Relaxed structures from a DFT study of Si3N4 (P63/m); β-Si3N4-type structure, in compression along [0001]

They can include metastable forms, forms that only their symmetry keeps from distorting, and reference structures, such as a clean host or a free molecule. Many lattices were held, and may come from another functional.

The crystal (Si3N4), relaxed in r2SCAN with its compressive strain held at 0.8% and its other strains free:
{"group": "P6_3/m", "cell": {"a": 7.614, "c": 2.881}, "sites": [["N", "2c", "1/3", "2/3", 0.25], ["N", "6h", 0.0305, 0.7002, 0.75], ["Si", "6h", 0.1755, 0.7691, 0.25]]}

The crystal (Si3N4), relaxed in r2SCAN with its compressive strain held at 2% and its other strains free:
{"group": "P6_3/m", "cell": {"a": 7.63, "c": 2.846}, "sites": [["N", "2c", "1/3", "2/3", 0.25], ["N", "6h", 0.0293, 0.6991, 0.75], ["Si", "6h", 0.1756, 0.7686, 0.25]]}

The crystal (Si3N4), relaxed in r2SCAN with its compressive strain held at 4% and its other strains free:
{"group": "P6_3/m", "cell": {"a": 7.656, "c": 2.788}, "sites": [["N", "2c", "1/3", "2/3", 0.25], ["N", "6h", 0.0274, 0.6972, 0.75], ["Si", "6h", 0.176, 0.768, 0.25]]}

The crystal (Si3N4), relaxed in r2SCAN with its compressive strain held at 6% and its other strains free:
{"group": "P6_3/m", "cell": {"a": 7.681, "c": 2.73}, "sites": [["N", "2c", "1/3", "2/3", 0.25], ["N", "6h", 0.0253, 0.6954, 0.75], ["Si", "6h", 0.1762, 0.7674, 0.25]]}

The crystal (Si3N4), relaxed in r2SCAN with its compressive strain held at 8% and its other strains free:
{"group": "P6_3/m", "cell": {"a": 7.706, "c": 2.672}, "sites": [["N", "2c", "1/3", "2/3", 0.25], ["N", "6h", 0.024, 0.6939, 0.75], ["Si", "6h", 0.1771, 0.7674, 0.25]]}

The crystal (Si3N4), relaxed in r2SCAN with its compressive strain held at 10% and its other strains free:
{"group": "P6_3/m", "cell": {"a": 7.731, "c": 2.614}, "sites": [["N", "2c", "1/3", "2/3", 0.25], ["N", "6h", 0.0223, 0.6924, 0.75], ["Si", "6h", 0.1779, 0.7672, 0.25]]}

The crystal (Si3N4), relaxed in r2SCAN with its compressive strain held at 12% and its other strains free:
{"group": "P6_3/m", "cell": {"a": 7.755, "c": 2.556}, "sites": [["N", "2c", "1/3", "2/3", 0.25], ["N", "6h", 0.0207, 0.6909, 0.75], ["Si", "6h", 0.1786, 0.7671, 0.25]]}

The crystal (Si3N4), relaxed in r2SCAN with its compressive strain held at 14% and its other strains free:
{"group": "P6_3/m", "cell": {"a": 7.776, "c": 2.498}, "sites": [["N", "2c", "1/3", "2/3", 0.25], ["N", "6h", 0.0181, 0.6887, 0.75], ["Si", "6h", 0.1784, 0.7662, 0.25]]}

The crystal (Si3N4), relaxed in r2SCAN with its compressive strain held at 16% and its other strains free:
{"group": "P6_3/m", "cell": {"a": 7.798, "c": 2.44}, "sites": [["N", "2c", "1/3", "2/3", 0.25], ["N", "6h", 0.0167, 0.6873, 0.75], ["Si", "6h", 0.1793, 0.7663, 0.25]]}

The crystal (Si3N4), relaxed in r2SCAN with its compressive strain held at 18% and its other strains free:
{"group": "P6_3/m", "cell": {"a": 7.822, "c": 2.382}, "sites": [["N", "2c", "1/3", "2/3", 0.25], ["N", "6h", 0.0149, 0.6857, 0.75], ["Si", "6h", 0.1802, 0.7663, 0.25]]}

The crystal (Si3N4), relaxed in r2SCAN with its compressive strain held at 20% and its other strains free, with forces of up to 0.18 eV/Å left:
{"group": "P6_3/m", "cell": {"a": 7.834, "c": 2.324}, "sites": [["N", "2c", "1/3", "2/3", 0.25], ["N", "6h", 0.0138, 0.6847, 0.75], ["Si", "6h", 0.1807, 0.7665, 0.25]]}

The crystal (Si3N4), relaxed in r2SCAN with its compressive strain held at 22% and its other strains free:
{"group": "P6_3/m", "cell": {"a": 7.863, "c": 2.265}, "sites": [["N", "2c", "1/3", "2/3", 0.25], ["N", "6h", 0.012, 0.6829, 0.75], ["Si", "6h", 0.1818, 0.7667, 0.25]]}

The crystal (Si3N4), relaxed in r2SCAN with its compressive strain held at 24% and its other strains free, with forces of up to 0.12 eV/Å left:
{"group": "P6_3/m", "cell": {"a": 7.907, "c": 2.207}, "sites": [["N", "2c", "1/3", "2/3", 0.25], ["N", "6h", 0.0109, 0.6818, 0.75], ["Si", "6h", 0.1829, 0.7681, 0.25]]}

The crystal (Si3N4), relaxed in r2SCAN with its compressive strain held at 26% and its other strains free, with forces of up to 0.23 eV/Å left:
{"group": "P6_3/m", "cell": {"a": 7.985, "c": 2.149}, "sites": [["N", "2c", "1/3", "2/3", 0.25], ["N", "6h", 0.0101, 0.68, 0.75], ["Si", "6h", 0.1843, 0.7709, 0.25]]}

The crystal (Si3N4), relaxed in r2SCAN with its compressive strain held at 28% and its other strains free:
{"group": "P6_3/m", "cell": {"a": 8.729, "c": 2.091}, "sites": [["N", "2c", "1/3", "2/3", 0.25], ["N", "6h", 0.0323, 0.692, 0.75], ["Si", "6h", 0.2029, 0.4258, 0.25]]}

The crystal (Si3N4), relaxed in r2SCAN with its compressive strain held at 27% and its other strains free, with forces of up to 0.16 eV/Å left:
{"group": "P6_3/m", "cell": {"a": 8.41, "c": 2.12}, "sites": [["N", "2c", "1/3", "2/3", 0.25], ["N", "6h", 0.0233, 0.6886, 0.75], ["Si", "6h", 0.2055, 0.7871, 0.25]]}

The crystal (Si3N4), relaxed in r2SCAN with its compressive strain held at 26.5% and its other strains free:
{"group": "P6_3/m", "cell": {"a": 8.178, "c": 2.135}, "sites": [["N", "2c", "1/3", "2/3", 0.25], ["N", "6h", 0.012, 0.6813, 0.75], ["Si", "6h", 0.1928, 0.7741, 0.25]]}

The crystal (Si3N4), relaxed in r2SCAN with its compressive strain held at 26% and its other strains free:
{"group": "P6_3/m", "cell": {"a": 8.046, "c": 2.149}, "sites": [["N", "2c", "1/3", "2/3", 0.25], ["N", "6h", 0.011, 0.6812, 0.75], ["Si", "6h", 0.1876, 0.7714, 0.25]]}

The crystal (Si3N4), relaxed in r2SCAN with its compressive strain held at 25.04% and its other strains free:
{"group": "P6_3/m", "cell": {"a": 7.95, "c": 2.177}, "sites": [["N", "2c", "1/3", "2/3", 0.25], ["N", "6h", 0.0106, 0.681, 0.75], ["Si", "6h", 0.1839, 0.7697, 0.25]]}

The crystal (Si3N4), relaxed in r2SCAN with its compressive strain held at 25.52% and its other strains free:
{"group": "P6_3/m", "cell": {"a": 7.966, "c": 2.163}, "sites": [["N", "2c", "1/3", "2/3", 0.25], ["N", "6h", 0.0106, 0.6806, 0.75], ["Si", "6h", 0.1841, 0.7703, 0.25]]}

The crystal (Si3N4), relaxed in PBEsol with its compressive strain held at 0.8% and its other strains free:
{"group": "P6_3/m", "cell": {"a": 7.64, "c": 2.888}, "sites": [["N", "2c", "1/3", "2/3", 0.25], ["N", "6h", 0.0288, 0.6988, 0.75], ["Si", "6h", 0.174, 0.7672, 0.25]]}

The crystal (Si3N4), relaxed in PBEsol with its compressive strain held at 2% and its other strains free:
{"group": "P6_3/m", "cell": {"a": 7.658, "c": 2.853}, "sites": [["N", "2c", "1/3", "2/3", 0.25], ["N", "6h", 0.0276, 0.6976, 0.75], ["Si", "6h", 0.1742, 0.7668, 0.25]]}

The crystal (Si3N4), relaxed in PBEsol with its compressive strain held at 4% and its other strains free:
{"group": "P6_3/m", "cell": {"a": 7.685, "c": 2.795}, "sites": [["N", "2c", "1/3", "2/3", 0.25], ["N", "6h", 0.0257, 0.6958, 0.75], ["Si", "6h", 0.1747, 0.7663, 0.25]]}

The crystal (Si3N4), relaxed in PBEsol with its compressive strain held at 6% and its other strains free:
{"group": "P6_3/m", "cell": {"a": 7.712, "c": 2.737}, "sites": [["N", "2c", "1/3", "2/3", 0.25], ["N", "6h", 0.0236, 0.6939, 0.75], ["Si", "6h", 0.1749, 0.7657, 0.25]]}

The crystal (Si3N4), relaxed in PBEsol with its compressive strain held at 8% and its other strains free:
{"group": "P6_3/m", "cell": {"a": 7.739, "c": 2.678}, "sites": [["N", "2c", "1/3", "2/3", 0.25], ["N", "6h", 0.0222, 0.6925, 0.75], ["Si", "6h", 0.176, 0.7657, 0.25]]}

The crystal (Si3N4), relaxed in PBEsol with its compressive strain held at 10% and its other strains free:
{"group": "P6_3/m", "cell": {"a": 7.764, "c": 2.62}, "sites": [["N", "2c", "1/3", "2/3", 0.25], ["N", "6h", 0.0194, 0.6902, 0.75], ["Si", "6h", 0.1757, 0.7647, 0.25]]}

The crystal (Si3N4), relaxed in PBEsol with its compressive strain held at 12% and its other strains free:
{"group": "P6_3/m", "cell": {"a": 7.79, "c": 2.562}, "sites": [["N", "2c", "1/3", "2/3", 0.25], ["N", "6h", 0.0178, 0.6886, 0.75], ["Si", "6h", 0.1765, 0.7647, 0.25]]}

The crystal (Si3N4), relaxed in PBEsol with its compressive strain held at 14% and its other strains free:
{"group": "P6_3/m", "cell": {"a": 7.814, "c": 2.504}, "sites": [["N", "2c", "1/3", "2/3", 0.25], ["N", "6h", 0.0157, 0.6868, 0.75], ["Si", "6h", 0.1769, 0.7643, 0.25]]}

The crystal (Si3N4), relaxed in PBEsol with its compressive strain held at 16% and its other strains free:
{"group": "P6_3/m", "cell": {"a": 7.839, "c": 2.445}, "sites": [["N", "2c", "1/3", "2/3", 0.25], ["N", "6h", 0.0152, 0.6859, 0.75], ["Si", "6h", 0.1788, 0.7652, 0.25]]}

The crystal (Si3N4), relaxed in PBEsol with its compressive strain held at 18% and its other strains free:
{"group": "P6_3/m", "cell": {"a": 7.863, "c": 2.387}, "sites": [["N", "2c", "1/3", "2/3", 0.25], ["N", "6h", 0.0134, 0.6843, 0.75], ["Si", "6h", 0.1795, 0.7652, 0.25]]}

The crystal (Si3N4), relaxed in PBEsol with its compressive strain held at 20% and its other strains free:
{"group": "P6_3/m", "cell": {"a": 7.883, "c": 2.329}, "sites": [["N", "2c", "1/3", "2/3", 0.25], ["N", "6h", 0.012, 0.6829, 0.75], ["Si", "6h", 0.1804, 0.7654, 0.25]]}

The crystal (Si3N4), relaxed in PBEsol with its compressive strain held at 26% and its other strains free, with forces of up to 0.19 eV/Å left:
{"group": "P6_3/m", "cell": {"a": 8.212, "c": 2.154}, "sites": [["N", "2c", "1/3", "2/3", 0.25], ["N", "6h", 0.0131, 0.6816, 0.75], ["Si", "6h", 0.1942, 0.7747, 0.25]]}

The crystal (Si3N4), relaxed in PBEsol with its compressive strain held at 25% and its other strains free, with forces of up to 0.15 eV/Å left:
{"group": "P6_3/m", "cell": {"a": 8.034, "c": 2.183}, "sites": [["N", "2c", "1/3", "2/3", 0.25], ["N", "6h", 0.0101, 0.6796, 0.75], ["Si", "6h", 0.1851, 0.7699, 0.25]]}

The crystal (Si3N4), relaxed in PBEsol with its compressive strain held at 25.5% and its other strains free, with forces of up to 0.11 eV/Å left:
{"group": "P6_3/m", "cell": {"a": 8.099, "c": 2.169}, "sites": [["N", "2c", "1/3", "2/3", 0.25], ["N", "6h", 0.0106, 0.6806, 0.75], ["Si", "6h", 0.1883, 0.771, 0.25]]}

The crystal (Si3N4), relaxed in PBEsol with its compressive strain held at 24% and its other strains free:
{"group": "P6_3/m", "cell": {"a": 7.985, "c": 2.213}, "sites": [["N", "2c", "1/3", "2/3", 0.25], ["N", "6h", 0.0105, 0.6808, 0.75], ["Si", "6h", 0.1834, 0.7691, 0.25]]}

The crystal (Si3N4), relaxed in RPBE with its compressive strain held at 0.8% and its other strains free:
{"group": "P6_3/m", "cell": {"a": 7.707, "c": 2.915}, "sites": [["N", "2c", "1/3", "2/3", 0.25], ["N", "6h", 0.0306, 0.7007, 0.75], ["Si", "6h", 0.1756, 0.7692, 0.25]]}

The crystal (Si3N4), relaxed in RPBE with its compressive strain held at 2% and its other strains free:
{"group": "P6_3/m", "cell": {"a": 7.723, "c": 2.879}, "sites": [["N", "2c", "1/3", "2/3", 0.25], ["N", "6h", 0.0294, 0.6996, 0.75], ["Si", "6h", 0.1757, 0.7687, 0.25]]}

The crystal (Si3N4), relaxed in RPBE with its compressive strain held at 4% and its other strains free:
{"group": "P6_3/m", "cell": {"a": 7.748, "c": 2.821}, "sites": [["N", "2c", "1/3", "2/3", 0.25], ["N", "6h", 0.0275, 0.6977, 0.75], ["Si", "6h", 0.1759, 0.768, 0.25]]}

The crystal (Si3N4), relaxed in RPBE with its compressive strain held at 6% and its other strains free:
{"group": "P6_3/m", "cell": {"a": 7.776, "c": 2.762}, "sites": [["N", "2c", "1/3", "2/3", 0.25], ["N", "6h", 0.0255, 0.6959, 0.75], ["Si", "6h", 0.1763, 0.7674, 0.25]]}

The crystal (Si3N4), relaxed in RPBE with its compressive strain held at 8% and its other strains free:
{"group": "P6_3/m", "cell": {"a": 7.798, "c": 2.703}, "sites": [["N", "2c", "1/3", "2/3", 0.25], ["N", "6h", 0.0238, 0.6944, 0.75], ["Si", "6h", 0.1767, 0.7671, 0.25]]}

The crystal (Si3N4), relaxed in RPBE with its compressive strain held at 10% and its other strains free:
{"group": "P6_3/m", "cell": {"a": 7.829, "c": 2.644}, "sites": [["N", "2c", "1/3", "2/3", 0.25], ["N", "6h", 0.0218, 0.6926, 0.75], ["Si", "6h", 0.1774, 0.7667, 0.25]]}

The crystal (Si3N4), relaxed in RPBE with its compressive strain held at 12% and its other strains free:
{"group": "P6_3/m", "cell": {"a": 7.855, "c": 2.586}, "sites": [["N", "2c", "1/3", "2/3", 0.25], ["N", "6h", 0.02, 0.6909, 0.75], ["Si", "6h", 0.1782, 0.7666, 0.25]]}

The crystal (Si3N4), relaxed in RPBE with its compressive strain held at 14% and its other strains free:
{"group": "P6_3/m", "cell": {"a": 7.872, "c": 2.527}, "sites": [["N", "2c", "1/3", "2/3", 0.25], ["N", "6h", 0.0184, 0.6894, 0.75], ["Si", "6h", 0.1785, 0.7663, 0.25]]}

The crystal (Si3N4), relaxed in RPBE with its compressive strain held at 16% and its other strains free:
{"group": "P6_3/m", "cell": {"a": 7.894, "c": 2.468}, "sites": [["N", "2c", "1/3", "2/3", 0.25], ["N", "6h", 0.0166, 0.6878, 0.75], ["Si", "6h", 0.1791, 0.7662, 0.25]]}

The crystal (Si3N4), relaxed in RPBE with its compressive strain held at 18% and its other strains free:
{"group": "P6_3/m", "cell": {"a": 7.919, "c": 2.409}, "sites": [["N", "2c", "1/3", "2/3", 0.25], ["N", "6h", 0.0151, 0.6863, 0.75], ["Si", "6h", 0.1801, 0.7665, 0.25]]}

The crystal (Si3N4), relaxed in RPBE with its compressive strain held at 20% and its other strains free:
{"group": "P6_3/m", "cell": {"a": 7.941, "c": 2.351}, "sites": [["N", "2c", "1/3", "2/3", 0.25], ["N", "6h", 0.0133, 0.6847, 0.75], ["Si", "6h", 0.1807, 0.7663, 0.25]]}

The crystal (Si3N4), relaxed in RPBE with its compressive strain held at 22% and its other strains free:
{"group": "P6_3/m", "cell": {"a": 7.966, "c": 2.292}, "sites": [["N", "2c", "1/3", "2/3", 0.25], ["N", "6h", 0.0125, 0.6837, 0.75], ["Si", "6h", 0.1822, 0.7672, 0.25]]}

The crystal (Si3N4), relaxed in RPBE with its compressive strain held at 24% and its other strains free, with forces of up to 0.12 eV/Å left:
{"group": "P6_3/m", "cell": {"a": 8.04, "c": 2.233}, "sites": [["N", "2c", "1/3", "2/3", 0.25], ["N", "6h", 0.0113, 0.6823, 0.75], ["Si", "6h", 0.1834, 0.7698, 0.25]]}

The crystal (Si3N4), relaxed in RPBE with its compressive strain held at 25% and its other strains free, with forces of up to 0.23 eV/Å left:
{"group": "P6_3/m", "cell": {"a": 8.092, "c": 2.204}, "sites": [["N", "2c", "1/3", "2/3", 0.25], ["N", "6h", 0.0119, 0.682, 0.75], ["Si", "6h", 0.1846, 0.7721, 0.25]]}

The crystal (Si3N4), relaxed in RPBE with its compressive strain held at 25.5% and its other strains free, with forces of up to 0.18 eV/Å left:
{"group": "P6_3/m", "cell": {"a": 8.1, "c": 2.189}, "sites": [["N", "2c", "1/3", "2/3", 0.25], ["N", "6h", 0.0113, 0.6816, 0.75], ["Si", "6h", 0.1856, 0.7714, 0.25]]}
